Relaxed point defects in B12Si2Mg (Cm)

Each is one defect in a periodic cell, named by the atoms that it adds and removes. Nearby atoms may have rearranged, and its site needn't be the most stable one. Unless it was free, the lattice is the bulk crystal's, which may come from another functional.

Si in place of one Mg atom (B96Mg7Si17, charge -2), loosely relaxed in r2SCAN:
120
Lattice="10.5514 0 -0.1628 0 -10.8886 0 2.4116 -5.4443 -9.9648" pbc="T T T"
B 9.417 -14.217 -9.987
B 9.421 -7.559 -9.985
B 4.136 -13.015 -9.899
B 4.138 -8.768 -9.9
B 7.933 -15.381 -9.825
B 2.686 -11.822 -9.757
B 2.688 -9.96 -9.756
B 7.923 -6.399 -9.833
B 8.789 -12.644 -9.254
B 8.792 -9.139 -9.256
B 3.518 -14.575 -9.164
B 11.899 -12.809 -9.187
B 11.902 -8.973 -9.185
B 3.52 -7.206 -9.166
B 6.603 -14.389 -9.11
B 6.596 -7.393 -9.116
B 12.355 -14.467 -8.807
B 12.358 -7.316 -8.81
B 7.088 -12.748 -8.739
B 7.089 -9.03 -8.733
B 8.214 -7.594 -8.454
B 8.222 -14.193 -8.45
B 2.963 -13.052 -8.389
B 2.967 -8.728 -8.391
Si 10.418 -12.057 -8.184
Si 10.419 -9.73 -8.181
Si 9.128 -5.5 -8.208
Si 5.145 -15.172 -8.097
Si 5.146 -6.605 -8.098
Mg 3.824 -10.893 -7.607
Mg 8.43 -10.894 -7.563
Mg 3.137 -5.445 -7.44
Si 11.665 -6.591 -7.054
Si 6.42 -12.059 -6.969
Si 6.418 -9.72 -6.964
Si 11.662 -4.297 -7.049
B 8.57 -14.192 -6.674
B 8.569 -7.586 -6.671
B 3.295 -13.051 -6.585
B 3.298 -8.733 -6.589
B 9.74 -12.757 -6.41
B 9.739 -9.027 -6.412
B 4.474 -7.32 -6.332
B 4.47 -3.575 -6.331
B 4.924 -12.814 -5.955
B 4.928 -8.97 -5.953
B 10.196 -7.37 -6.033
B 10.194 -3.526 -6.029
B 8.039 -12.653 -5.883
B 8.04 -9.132 -5.884
B 2.752 -7.211 -5.825
B 2.751 -3.685 -5.818
B 8.866 -6.367 -5.308
B 8.867 -4.525 -5.307
B 3.583 -11.823 -5.223
B 3.584 -9.961 -5.224
B 7.422 -7.565 -5.166
B 7.423 -3.328 -5.167
B 2.138 -13.023 -5.082
B 2.138 -8.76 -5.086
B 10.851 -13.017 -5.044
B 10.85 -8.765 -5.048
B 5.582 -7.575 -4.962
B 5.582 -3.32 -4.964
B 9.403 -11.815 -4.878
B 9.403 -9.965 -4.879
B 4.124 -6.381 -4.817
B 4.124 -4.511 -4.817
B 10.232 -7.219 -4.306
B 10.232 -3.672 -4.302
B 8.056 -12.811 -4.166
B 4.961 -12.652 -4.23
B 4.96 -9.13 -4.228
B 8.057 -8.97 -4.165
B 2.783 -7.364 -4.095
B 2.785 -3.527 -4.089
B 8.526 -7.326 -3.789
B 8.524 -3.566 -3.786
B 3.243 -12.766 -3.715
B 3.24 -9.016 -3.715
B 9.677 -8.743 -3.525
B 4.403 -7.607 -3.453
B 4.405 -3.287 -3.453
B 9.676 -2.15 -3.523
Si 6.586 -12.046 -3.155
Si 6.584 -9.737 -3.152
Si 1.312 -6.611 -3.074
Si 1.309 -4.287 -3.07
Mg 9.814 -5.447 -2.753
Mg 10.47 -10.891 -2.716
Mg 5.252 -5.45 -2.681
Mg 4.57 -10.889 -2.596
Si 7.848 -6.622 -2.02
Si 7.844 -4.277 -2.018
Si 2.561 -9.711 -1.945
Si 2.567 -1.177 -1.949
B 9.999 -8.725 -1.724
B 4.725 -7.596 -1.661
B 4.726 -3.298 -1.662
B 10 -2.17 -1.722
B 5.884 -9.017 -1.4
B 5.889 -1.882 -1.406
B 0.621 -7.31 -1.309
B 0.623 -3.584 -1.308
B 6.345 -7.371 -1.013
B 6.344 -3.528 -1.013
B 4.181 -9.13 -0.87
B 1.068 -8.97 -0.926
B 9.464 -7.205 -0.945
B 9.464 -3.692 -0.942
B 1.069 -1.926 -0.929
B 4.181 -1.765 -0.871
B 10.28 -9.958 -0.352
B 10.28 -0.938 -0.35
B 4.995 -6.37 -0.308
B 4.995 -4.525 -0.307
B 8.837 -8.76 -0.217
B 8.842 -2.138 -0.219
B 3.558 -7.562 -0.134
B 3.557 -3.334 -0.134

Si in place of one Mg atom (B96Mg7Si17, charge +1, atomic moments summing to 0.6 μB), loosely relaxed in r2SCAN:
120
Lattice="10.5514 0 -0.1628 0 -10.8886 0 2.4116 -5.4443 -9.9648" pbc="T T T"
B 9.402 -14.215 -9.981
B 9.402 -7.563 -9.978
B 4.155 -13 -9.927
B 4.154 -8.778 -9.931
B 7.948 -15.41 -9.843
B 2.69 -11.819 -9.76
B 2.691 -9.958 -9.761
B 7.947 -6.367 -9.843
B 8.783 -12.663 -9.251
B 3.505 -14.535 -9.201
B 11.888 -12.78 -9.205
B 8.781 -9.114 -9.248
B 11.89 -8.996 -9.201
B 3.506 -7.243 -9.205
B 6.596 -14.438 -9.111
B 6.593 -7.339 -9.116
B 12.336 -14.423 -8.82
B 12.34 -7.353 -8.823
B 7.064 -12.784 -8.729
B 7.061 -8.994 -8.727
B 8.225 -14.192 -8.47
B 8.221 -7.586 -8.468
B 2.958 -13.04 -8.38
B 2.963 -8.738 -8.383
Si 3.008 -5.443 -8.279
Si 10.414 -12.055 -8.186
Si 10.414 -9.723 -8.183
Si 5.106 -15.187 -8.015
Si 5.108 -6.595 -8.017
Mg 8.384 -10.889 -7.651
Mg 9.184 -5.447 -7.692
Mg 3.825 -10.89 -7.547
Si 6.417 -12.062 -6.964
Si 6.416 -9.716 -6.961
Si 11.808 -6.59 -7.036
Si 11.808 -4.299 -7.033
B 8.577 -14.182 -6.68
B 8.572 -7.598 -6.678
B 3.293 -13.053 -6.576
B 3.297 -8.725 -6.578
B 9.756 -12.77 -6.43
B 9.753 -9.011 -6.428
B 4.464 -7.332 -6.307
B 4.462 -3.557 -6.306
B 10.209 -7.355 -6.061
B 10.213 -3.538 -6.056
B 4.92 -12.797 -5.944
B 8.043 -12.654 -5.9
B 8.042 -9.126 -5.897
B 4.922 -8.982 -5.941
B 2.779 -7.211 -5.787
B 2.779 -3.679 -5.783
B 8.869 -6.377 -5.305
B 8.87 -4.515 -5.305
B 3.587 -11.818 -5.2
B 3.588 -9.961 -5.201
B 7.416 -7.571 -5.165
B 7.416 -3.319 -5.167
B 2.146 -13.008 -5.07
B 10.865 -13.016 -5.056
B 2.145 -8.77 -5.073
B 10.866 -8.762 -5.059
B 5.586 -7.577 -4.955
B 5.585 -3.312 -4.958
B 9.398 -11.824 -4.923
B 9.399 -9.953 -4.923
B 4.119 -6.376 -4.814
B 4.121 -4.512 -4.815
B 10.247 -7.206 -4.328
B 10.246 -3.682 -4.326
B 8.063 -12.804 -4.178
B 4.966 -12.643 -4.221
B 4.965 -9.133 -4.218
B 8.065 -8.973 -4.174
B 2.786 -7.37 -4.076
B 2.787 -3.519 -4.072
B 8.523 -7.324 -3.801
B 8.52 -3.565 -3.799
B 3.25 -12.76 -3.706
B 3.248 -9.017 -3.704
B 9.685 -8.73 -3.553
B 9.682 -2.16 -3.551
B 4.405 -7.607 -3.446
B 4.409 -3.284 -3.449
Si 6.598 -12.046 -3.154
Si 6.595 -9.736 -3.151
Si 1.317 -6.606 -3.074
Si 1.313 -4.289 -3.071
Mg 10.596 -10.891 -2.901
Mg 9.803 -5.445 -2.769
Mg 5.196 -5.446 -2.665
Mg 4.578 -10.889 -2.605
Si 7.843 -6.615 -2.03
Si 7.839 -4.271 -2.027
Si 2.577 -1.168 -1.951
Si 2.575 -9.721 -1.947
B 10 -8.725 -1.758
B 9.995 -2.164 -1.755
B 4.717 -7.615 -1.646
B 4.721 -3.276 -1.649
B 5.897 -9.025 -1.393
B 5.899 -1.865 -1.395
B 0.62 -7.311 -1.323
B 0.618 -3.579 -1.323
B 1.078 -8.963 -0.957
B 6.339 -7.369 -1.013
B 9.46 -7.204 -0.959
B 9.459 -3.687 -0.957
B 6.34 -3.522 -1.01
B 1.076 -1.929 -0.96
B 4.184 -9.139 -0.865
B 4.185 -1.752 -0.867
B 10.27 -9.934 -0.382
B 10.269 -0.958 -0.384
B 5.003 -6.385 -0.267
B 5.003 -4.506 -0.267
B 8.821 -8.756 -0.222
B 8.821 -2.134 -0.219
B 3.561 -7.58 -0.142
B 3.561 -3.31 -0.145

Si in place of one Mg atom (B96Mg7Si17, charge -1, atomic moments summing to 0.4 μB), loosely relaxed in r2SCAN:
120
Lattice="10.5514 0 -0.1628 0 -10.8886 0 2.4116 -5.4443 -9.9648" pbc="T T T"
B 9.416 -14.202 -9.991
B 9.417 -7.58 -9.99
B 4.137 -13.016 -9.899
B 4.138 -8.767 -9.901
B 7.946 -15.378 -9.842
B 2.684 -11.822 -9.759
B 2.686 -9.96 -9.759
B 7.942 -6.401 -9.845
B 8.794 -12.638 -9.259
B 8.795 -9.144 -9.259
B 3.518 -14.576 -9.164
B 11.897 -12.808 -9.19
B 11.9 -8.974 -9.187
B 3.52 -7.206 -9.167
B 6.615 -14.4 -9.107
B 6.61 -7.382 -9.113
B 12.351 -14.464 -8.806
B 12.353 -7.319 -8.809
B 7.084 -12.751 -8.741
B 7.081 -9.031 -8.738
B 8.237 -14.169 -8.469
B 8.232 -7.614 -8.471
B 2.962 -13.053 -8.39
B 2.967 -8.73 -8.392
Si 10.422 -12.047 -8.186
Si 10.42 -9.737 -8.182
Si 5.151 -15.174 -8.096
Si 5.153 -6.609 -8.099
Si 9.037 -5.475 -8.033
Mg 3.8 -10.893 -7.599
Mg 8.436 -10.892 -7.556
Mg 3.126 -5.447 -7.47
Si 11.669 -6.601 -7.05
Si 6.416 -12.063 -6.972
Si 6.415 -9.716 -6.968
Si 11.665 -4.291 -7.046
B 8.578 -14.182 -6.673
B 8.576 -7.598 -6.67
B 3.293 -13.054 -6.585
B 3.297 -8.729 -6.588
B 9.746 -12.754 -6.413
B 9.745 -9.029 -6.412
B 4.474 -7.319 -6.334
B 4.471 -3.575 -6.333
B 4.921 -12.812 -5.957
B 4.924 -8.972 -5.954
B 10.2 -7.376 -6.031
B 10.2 -3.519 -6.028
B 8.038 -12.65 -5.888
B 8.039 -9.135 -5.887
B 2.752 -7.21 -5.819
B 2.751 -3.686 -5.815
B 8.87 -6.374 -5.305
B 8.871 -4.519 -5.305
B 3.584 -11.826 -5.216
B 3.586 -9.958 -5.216
B 7.421 -7.567 -5.169
B 7.421 -3.327 -5.17
B 2.137 -13.02 -5.082
B 2.138 -8.764 -5.083
B 10.853 -13.011 -5.042
B 10.853 -8.771 -5.044
B 5.583 -7.572 -4.963
B 5.582 -3.322 -4.965
B 9.401 -11.815 -4.886
B 9.402 -9.966 -4.886
B 4.12 -6.381 -4.822
B 4.121 -4.512 -4.822
B 10.237 -7.223 -4.308
B 10.236 -3.668 -4.305
B 8.058 -12.807 -4.17
B 4.962 -12.655 -4.232
B 4.961 -9.125 -4.229
B 8.059 -8.975 -4.167
B 2.782 -7.363 -4.093
B 2.783 -3.53 -4.089
B 8.524 -7.331 -3.792
B 8.523 -3.562 -3.789
B 3.241 -12.77 -3.713
B 3.24 -9.012 -3.711
B 9.679 -8.745 -3.527
B 4.4 -7.605 -3.454
B 4.403 -3.288 -3.456
B 9.676 -2.148 -3.525
Si 6.589 -12.055 -3.153
Si 6.587 -9.729 -3.15
Si 1.311 -6.604 -3.072
Si 1.308 -4.294 -3.068
Mg 9.814 -5.447 -2.77
Mg 10.485 -10.892 -2.723
Mg 5.243 -5.449 -2.676
Mg 4.549 -10.89 -2.632
Si 7.848 -6.622 -2.026
Si 7.845 -4.274 -2.023
Si 2.565 -9.716 -1.94
Si 2.567 -1.176 -1.945
B 9.998 -8.726 -1.725
B 4.719 -7.602 -1.655
B 4.721 -3.293 -1.657
B 9.997 -2.17 -1.723
B 5.891 -9.015 -1.399
B 5.895 -1.881 -1.403
B 0.624 -7.313 -1.311
B 0.624 -3.582 -1.309
B 6.341 -7.361 -1.021
B 6.343 -3.535 -1.019
B 4.181 -9.127 -0.868
B 1.068 -8.972 -0.926
B 9.465 -7.203 -0.947
B 9.465 -3.694 -0.945
B 1.068 -1.924 -0.929
B 4.18 -1.769 -0.871
B 10.282 -9.958 -0.35
B 5 -6.372 -0.295
B 5 -4.523 -0.295
B 10.282 -0.939 -0.349
B 8.837 -8.761 -0.218
B 8.84 -2.135 -0.218
B 3.558 -7.564 -0.137
B 3.557 -3.33 -0.14

Si in place of one B atom (B95Mg8Si17, charge +1), loosely relaxed in r2SCAN:
120
Lattice="10.5514 0 -0.1628 0 -10.8886 0 2.4116 -5.4443 -9.9648" pbc="T T T"
B 9.423 -14.227 -9.999
B 9.432 -7.554 -9.996
B 7.979 -15.407 -9.858
B 4.215 -13.104 -9.948
B 4.164 -8.68 -9.916
B 7.977 -6.373 -9.859
Si 2.72 -11.692 -9.803
B 2.715 -9.743 -9.759
B 8.81 -12.653 -9.273
B 8.815 -9.121 -9.268
B 3.539 -14.586 -9.163
B 11.851 -12.881 -9.187
B 11.905 -8.902 -9.186
B 3.536 -7.141 -9.173
B 6.645 -14.429 -9.119
B 6.641 -7.349 -9.122
B 12.365 -14.489 -8.811
B 7.093 -12.774 -8.751
B 12.373 -7.264 -8.819
B 7.093 -9.002 -8.747
B 8.262 -14.177 -8.49
B 8.258 -7.601 -8.49
B 2.984 -8.66 -8.384
B 2.961 -13.091 -8.337
Si 10.425 -12.04 -8.194
Si 10.447 -9.731 -8.199
Si 5.173 -15.172 -8.092
Si 5.177 -6.587 -8.104
Mg 8.414 -10.879 -7.652
Mg 9.093 -5.447 -7.712
Mg 3.93 -10.854 -7.407
Mg 3.184 -5.44 -7.444
Si 11.7 -6.602 -7.054
Si 6.422 -12.068 -6.986
Si 6.424 -9.708 -6.984
Si 11.698 -4.275 -7.04
B 8.581 -14.167 -6.686
B 8.576 -7.611 -6.693
B 3.294 -13.069 -6.568
B 3.303 -8.699 -6.595
B 9.753 -12.749 -6.433
B 9.754 -9.029 -6.441
B 4.488 -7.306 -6.343
B 4.482 -3.576 -6.329
B 10.203 -7.378 -6.066
B 4.925 -12.811 -5.957
B 4.928 -8.962 -5.96
B 10.207 -3.509 -6.049
B 8.041 -12.645 -5.907
B 8.043 -9.132 -5.91
B 2.768 -7.198 -5.81
B 2.764 -3.691 -5.791
B 8.868 -6.392 -5.319
B 8.87 -4.497 -5.309
B 3.59 -11.831 -5.199
B 3.59 -9.941 -5.204
B 7.418 -7.576 -5.182
B 7.417 -3.311 -5.17
B 2.142 -13.015 -5.074
B 10.863 -12.995 -5.057
B 2.143 -8.757 -5.09
B 10.864 -8.778 -5.068
B 5.591 -7.566 -4.969
B 5.589 -3.32 -4.962
B 9.399 -11.809 -4.924
B 9.4 -9.965 -4.93
B 4.134 -6.371 -4.825
B 4.131 -4.513 -4.816
B 10.246 -7.239 -4.346
B 10.252 -3.643 -4.326
B 8.064 -12.79 -4.186
B 4.97 -12.653 -4.231
B 4.968 -9.12 -4.234
B 8.065 -8.984 -4.19
B 2.793 -7.348 -4.097
B 2.788 -3.538 -4.075
B 8.522 -7.343 -3.819
B 8.522 -3.541 -3.799
B 3.252 -12.775 -3.708
B 3.248 -8.996 -3.714
B 9.686 -8.756 -3.562
B 4.412 -7.599 -3.457
B 4.414 -3.287 -3.453
B 9.682 -2.135 -3.546
Si 6.6 -12.041 -3.168
Si 6.597 -9.734 -3.17
Si 1.308 -6.612 -3.097
Mg 9.733 -5.443 -3.02
Si 1.305 -4.267 -3.046
Mg 10.577 -10.9 -2.799
Mg 5.227 -5.441 -2.653
Mg 4.591 -10.891 -2.606
Si 2.593 -9.72 -1.958
Si 7.852 -6.619 -2.05
Si 7.882 -4.269 -2.012
Si 2.593 -1.168 -1.956
B 10.002 -8.771 -1.756
B 4.735 -7.616 -1.661
B 4.74 -3.276 -1.658
B 10.004 -2.118 -1.74
B 5.917 -9.026 -1.41
B 0.644 -7.415 -1.406
B 5.919 -1.868 -1.409
B 0.634 -3.5 -1.327
B 6.355 -7.368 -1.032
B 9.421 -7.285 -1
B 9.481 -3.632 -0.955
B 6.364 -3.525 -1.026
B 4.213 -9.146 -0.879
B 1.083 -9.022 -0.94
B 1.078 -1.855 -0.94
B 4.209 -1.753 -0.878
B 10.293 -9.974 -0.361
B 10.292 -0.893 -0.361
B 5.023 -6.385 -0.286
B 5.024 -4.507 -0.284
B 8.834 -8.807 -0.227
B 3.598 -7.602 -0.164
B 3.577 -3.296 -0.151
B 8.848 -2.082 -0.223

Si in place of one B atom (B95Mg8Si17, charge -1), loosely relaxed in r2SCAN:
120
Lattice="10.5514 0 -0.1628 0 -10.8886 0 2.4116 -5.4443 -9.9648" pbc="T T T"
B 9.433 -14.239 -9.987
B 9.433 -7.551 -9.987
B 4.155 -13.137 -9.864
B 4.162 -8.594 -9.932
B 7.997 -15.419 -9.848
B 2.798 -9.751 -9.84
B 7.994 -6.372 -9.847
B 8.805 -12.665 -9.269
B 8.811 -9.123 -9.266
B 11.945 -12.838 -9.206
B 11.934 -8.934 -9.216
B 3.519 -7.093 -9.18
B 3.509 -14.621 -9.15
B 6.652 -14.453 -9.112
B 6.648 -7.339 -9.118
B 12.351 -14.483 -8.801
B 12.37 -7.283 -8.819
B 7.087 -12.785 -8.742
B 7.086 -9.005 -8.741
B 8.261 -14.189 -8.48
B 8.261 -7.6 -8.479
B 2.973 -13.121 -8.377
B 3.015 -8.651 -8.427
Si 10.438 -12.089 -8.205
Si 10.443 -9.727 -8.192
Si 5.169 -15.175 -8.092
Si 5.177 -6.588 -8.1
Mg 2.556 -10.985 -7.785
Mg 9.12 -5.445 -7.691
Mg 8.422 -10.909 -7.552
Mg 3.174 -5.427 -7.456
Si 6.396 -12.053 -6.99
Si 6.405 -9.738 -6.989
Si 11.699 -6.619 -7.042
Si 11.697 -4.279 -7.035
B 8.579 -14.18 -6.674
B 8.582 -7.606 -6.677
B 3.313 -13.087 -6.597
B 3.322 -8.734 -6.619
B 9.751 -12.77 -6.426
B 9.762 -9.01 -6.424
B 4.485 -7.322 -6.35
B 4.485 -3.587 -6.327
B 4.927 -12.818 -5.962
B 4.933 -8.982 -5.972
B 10.204 -7.36 -6.026
B 10.2 -3.536 -6.028
B 8.026 -12.659 -5.916
B 8.037 -9.134 -5.917
B 2.773 -7.215 -5.816
B 2.77 -3.702 -5.79
B 8.863 -6.378 -5.297
B 8.865 -4.516 -5.292
B 3.593 -11.837 -5.234
B 3.595 -9.967 -5.242
B 7.419 -7.579 -5.18
B 7.416 -3.322 -5.168
B 2.148 -13.036 -5.079
B 2.145 -8.758 -5.087
B 10.855 -13.022 -5.047
B 10.856 -8.762 -5.041
B 5.589 -7.579 -4.98
B 5.587 -3.326 -4.963
B 9.394 -11.821 -4.926
B 9.398 -9.958 -4.925
B 4.136 -6.382 -4.825
B 4.136 -4.525 -4.813
B 10.218 -7.21 -4.293
B 10.22 -3.683 -4.298
B 8.058 -12.8 -4.192
B 4.966 -12.666 -4.237
B 4.971 -9.124 -4.247
B 8.063 -8.981 -4.191
B 2.8 -7.349 -4.095
B 2.797 -3.555 -4.075
B 8.514 -7.327 -3.806
B 8.521 -3.56 -3.796
B 3.249 -12.785 -3.716
B 3.25 -9.005 -3.722
B 9.672 -2.138 -3.553
B 9.674 -8.743 -3.545
B 4.414 -7.613 -3.458
B 4.414 -3.294 -3.447
Si 6.598 -12.056 -3.166
Si 6.597 -9.738 -3.166
Si 1.319 -6.613 -3.071
Si 1.292 -4.273 -3.077
Mg 10.536 -10.864 -2.758
Mg 4.556 -10.884 -2.707
Mg 5.146 -5.458 -2.605
Mg 9.929 -5.479 -2.338
Si 7.846 -6.635 -2.05
Si 7.86 -4.273 -2.048
Si 2.604 -1.147 -1.96
Si 2.597 -9.714 -1.95
B 9.972 -8.761 -1.738
B 9.991 -2.092 -1.749
B 4.738 -7.639 -1.648
B 4.745 -3.267 -1.647
B 5.924 -9.039 -1.401
B 0.631 -3.419 -1.355
B 5.923 -1.864 -1.403
B 0.579 -7.385 -1.287
B 6.359 -7.377 -1.023
B 9.481 -3.612 -0.966
B 6.374 -3.523 -1.018
B 1.068 -1.789 -0.951
B 4.224 -9.173 -0.876
B 1.075 -9.012 -0.937
B 9.434 -7.279 -0.947
B 4.219 -1.733 -0.875
Si 1.72 -5.79 -0.516
B 10.26 -9.972 -0.36
B 10.263 -0.872 -0.359
B 5.026 -6.403 -0.273
B 5.027 -4.503 -0.276
B 8.825 -8.788 -0.207
B 3.597 -7.646 -0.153
B 3.577 -3.268 -0.157
B 8.84 -2.08 -0.222

Si in place of one B atom (B95Mg8Si17, charge -3), loosely relaxed in r2SCAN:
120
Lattice="10.5514 0 -0.1628 0 -10.8886 0 2.4116 -5.4443 -9.9648" pbc="T T T"
B 9.432 -14.249 -10.011
B 9.436 -7.553 -10.013
B 7.999 -15.419 -9.873
B 4.176 -8.614 -9.926
B 7.998 -6.379 -9.875
B 2.807 -9.692 -9.666
B 11.906 -12.871 -9.255
B 8.804 -12.664 -9.316
B 8.814 -9.128 -9.307
B 3.53 -14.584 -9.179
B 11.92 -8.849 -9.172
B 3.532 -7.075 -9.185
B 6.652 -14.435 -9.147
Si 4.034 -11.245 -9.133
B 6.648 -7.35 -9.142
B 12.377 -14.489 -8.834
B 7.094 -12.775 -8.788
B 7.099 -9.018 -8.775
B 12.384 -7.211 -8.819
B 8.26 -14.182 -8.513
B 8.26 -7.609 -8.513
B 2.948 -13.034 -8.377
B 2.978 -8.58 -8.363
Si 10.42 -12.084 -8.253
Si 10.431 -9.722 -8.225
Si 5.166 -15.154 -8.121
Si 5.181 -6.561 -8.112
Mg 9.132 -5.444 -7.711
Mg 8.416 -10.907 -7.548
Mg 3.162 -5.405 -7.522
Mg 2.333 -10.928 -7.273
Si 11.702 -4.262 -7.054
Si 6.364 -12.045 -7.043
Si 6.376 -9.749 -7.037
Si 11.701 -6.583 -7.044
B 8.577 -14.178 -6.703
B 8.571 -7.607 -6.721
B 3.3 -13.117 -6.602
B 3.312 -8.681 -6.617
B 9.737 -12.756 -6.458
B 9.733 -9.028 -6.468
B 4.474 -7.289 -6.349
B 4.47 -3.602 -6.334
B 10.195 -7.381 -6.086
B 10.204 -3.511 -6.058
B 4.919 -12.83 -5.981
B 8.009 -12.66 -5.951
B 8.011 -9.132 -5.966
B 4.926 -8.959 -5.992
B 2.766 -7.18 -5.803
B 2.762 -3.718 -5.783
B 3.596 -9.942 -5.255
B 8.865 -6.384 -5.344
B 8.872 -4.514 -5.324
B 3.596 -11.851 -5.244
B 7.415 -7.584 -5.215
B 7.418 -3.318 -5.185
B 2.144 -13.04 -5.085
B 10.84 -13.011 -5.076
B 10.836 -8.77 -5.094
B 2.143 -8.741 -5.103
B 9.385 -11.817 -4.956
B 9.384 -9.963 -4.968
B 5.579 -7.575 -4.996
B 5.576 -3.325 -4.981
B 4.124 -6.368 -4.805
B 4.123 -4.533 -4.797
B 10.21 -7.212 -4.367
B 4.958 -12.675 -4.251
B 4.96 -9.112 -4.26
B 10.226 -3.678 -4.333
B 8.058 -12.805 -4.221
B 8.056 -8.98 -4.243
B 2.759 -7.33 -4.078
B 2.759 -3.572 -4.052
B 8.52 -7.335 -3.862
B 8.534 -3.561 -3.823
B 3.245 -12.792 -3.721
B 3.243 -8.996 -3.731
B 9.671 -8.76 -3.602
B 9.675 -2.141 -3.573
B 4.396 -7.596 -3.463
B 4.402 -3.31 -3.455
Si 6.594 -12.051 -3.195
Si 6.6 -9.735 -3.201
Si 1.187 -6.616 -3.113
Si 1.199 -4.314 -3.07
Mg 10.533 -10.89 -2.801
Mg 4.561 -10.886 -2.712
Mg 5.342 -5.468 -2.662
Si 7.94 -6.627 -2.114
Si 7.983 -4.316 -2.07
Si 2.6 -9.731 -1.964
Si 2.607 -1.162 -1.965
B 9.986 -8.85 -1.799
B 10.014 -2.08 -1.757
B 4.758 -7.628 -1.684
B 4.766 -3.286 -1.68
B 5.936 -9.04 -1.432
B 0.581 -7.509 -1.404
Mg 10.278 -5.553 -1.438
B 5.934 -1.875 -1.43
B 0.632 -3.432 -1.317
B 6.398 -7.368 -1.078
B 6.415 -3.546 -1.066
B 1.076 -9.045 -0.956
B 9.421 -7.416 -0.995
B 4.238 -9.169 -0.911
B 9.487 -3.556 -0.923
B 1.084 -1.813 -0.946
B 4.234 -1.751 -0.905
B 10.24 -10.006 -0.408
B 10.268 -0.858 -0.39
B 5.03 -6.401 -0.326
B 5.031 -4.515 -0.319
B 8.818 -8.86 -0.206
B 3.602 -7.65 -0.211
B 3.585 -3.276 -0.175
B 8.847 -2.039 -0.209
B 1.774 -7.625 -0.054

Si in place of one B atom (B95Mg8Si17, charge -2, atomic moments summing to 0.5 μB), loosely relaxed in r2SCAN:
120
Lattice="10.5514 0 -0.1628 0 -10.8886 0 2.4116 -5.4443 -9.9648" pbc="T T T"
B 9.435 -14.243 -10.015
B 9.436 -7.554 -10.013
B 7.998 -15.415 -9.874
B 4.17 -8.605 -9.927
B 7.995 -6.379 -9.876
B 2.796 -9.689 -9.707
B 11.924 -12.857 -9.252
B 8.807 -12.66 -9.315
B 8.812 -9.129 -9.306
B 3.535 -14.586 -9.175
B 11.929 -8.861 -9.175
B 3.534 -7.078 -9.187
B 6.654 -14.434 -9.143
Si 3.908 -11.296 -9.132
B 6.648 -7.35 -9.141
B 12.374 -14.492 -8.837
B 7.096 -12.774 -8.783
B 7.096 -9.017 -8.771
B 12.383 -7.216 -8.823
B 8.265 -14.182 -8.513
B 8.262 -7.607 -8.512
B 2.943 -13.064 -8.355
B 2.987 -8.581 -8.378
Si 10.425 -12.077 -8.255
Si 10.433 -9.72 -8.226
Si 5.174 -15.159 -8.114
Si 5.183 -6.563 -8.11
Mg 9.108 -5.445 -7.693
Mg 8.424 -10.907 -7.546
Mg 3.167 -5.411 -7.515
Mg 2.33 -10.923 -7.177
Si 11.704 -4.267 -7.055
Si 6.365 -12.051 -7.038
Si 6.379 -9.744 -7.032
Si 11.702 -6.586 -7.047
B 8.58 -14.175 -6.704
B 8.572 -7.61 -6.719
B 3.303 -13.124 -6.592
B 3.319 -8.682 -6.621
B 9.744 -12.758 -6.46
B 9.737 -9.025 -6.467
B 4.478 -7.291 -6.35
B 4.474 -3.607 -6.33
B 10.196 -7.379 -6.084
B 10.204 -3.514 -6.062
B 4.922 -12.834 -5.978
B 8.012 -12.658 -5.951
B 8.014 -9.133 -5.964
B 4.928 -8.96 -5.99
B 2.767 -7.182 -5.806
B 2.762 -3.722 -5.781
B 8.866 -6.385 -5.34
B 8.873 -4.512 -5.322
B 3.604 -11.856 -5.234
B 3.604 -9.941 -5.247
B 7.416 -7.583 -5.214
B 7.419 -3.318 -5.188
B 2.146 -13.042 -5.084
B 10.843 -13.01 -5.077
B 10.838 -8.772 -5.093
B 2.143 -8.744 -5.104
B 9.385 -11.817 -4.961
B 9.384 -9.964 -4.971
B 5.581 -7.574 -4.995
B 5.58 -3.329 -4.978
B 4.124 -6.371 -4.811
B 4.123 -4.534 -4.8
B 10.212 -7.214 -4.362
B 4.963 -9.113 -4.259
B 10.225 -3.677 -4.335
B 8.059 -12.802 -4.224
B 4.962 -12.676 -4.249
B 8.057 -8.983 -4.241
B 2.763 -7.33 -4.078
B 2.764 -3.573 -4.052
B 8.521 -7.337 -3.861
B 8.533 -3.558 -3.826
B 3.247 -12.794 -3.72
B 3.243 -8.994 -3.731
B 9.671 -8.761 -3.601
B 9.674 -2.14 -3.577
B 4.397 -7.598 -3.464
B 4.403 -3.309 -3.454
Si 6.595 -12.049 -3.195
Si 6.602 -9.734 -3.2
Si 1.195 -6.613 -3.113
Si 1.204 -4.309 -3.081
Mg 10.522 -10.889 -2.806
Mg 4.569 -10.886 -2.701
Mg 5.332 -5.466 -2.671
Si 7.931 -6.624 -2.117
Si 7.97 -4.314 -2.077
Si 2.604 -9.727 -1.965
Si 2.607 -1.158 -1.97
B 9.983 -8.849 -1.792
B 10.006 -2.076 -1.758
B 4.756 -7.627 -1.684
B 4.763 -3.286 -1.679
Mg 10.242 -5.531 -1.524
B 5.938 -9.035 -1.434
B 0.581 -7.489 -1.39
B 5.935 -1.877 -1.432
B 0.636 -3.428 -1.328
B 6.395 -7.364 -1.078
B 6.411 -3.545 -1.066
B 1.081 -9.034 -0.958
B 9.425 -7.409 -1.005
B 1.081 -1.807 -0.953
B 4.24 -9.167 -0.908
B 9.483 -3.548 -0.935
B 4.23 -1.751 -0.903
B 10.261 -10 -0.4
B 10.279 -0.859 -0.384
B 5.033 -6.399 -0.323
B 5.032 -4.514 -0.317
B 8.823 -8.846 -0.224
B 3.61 -7.642 -0.205
B 3.585 -3.279 -0.174
B 8.846 -2.045 -0.216
B 1.783 -7.643 -0.049
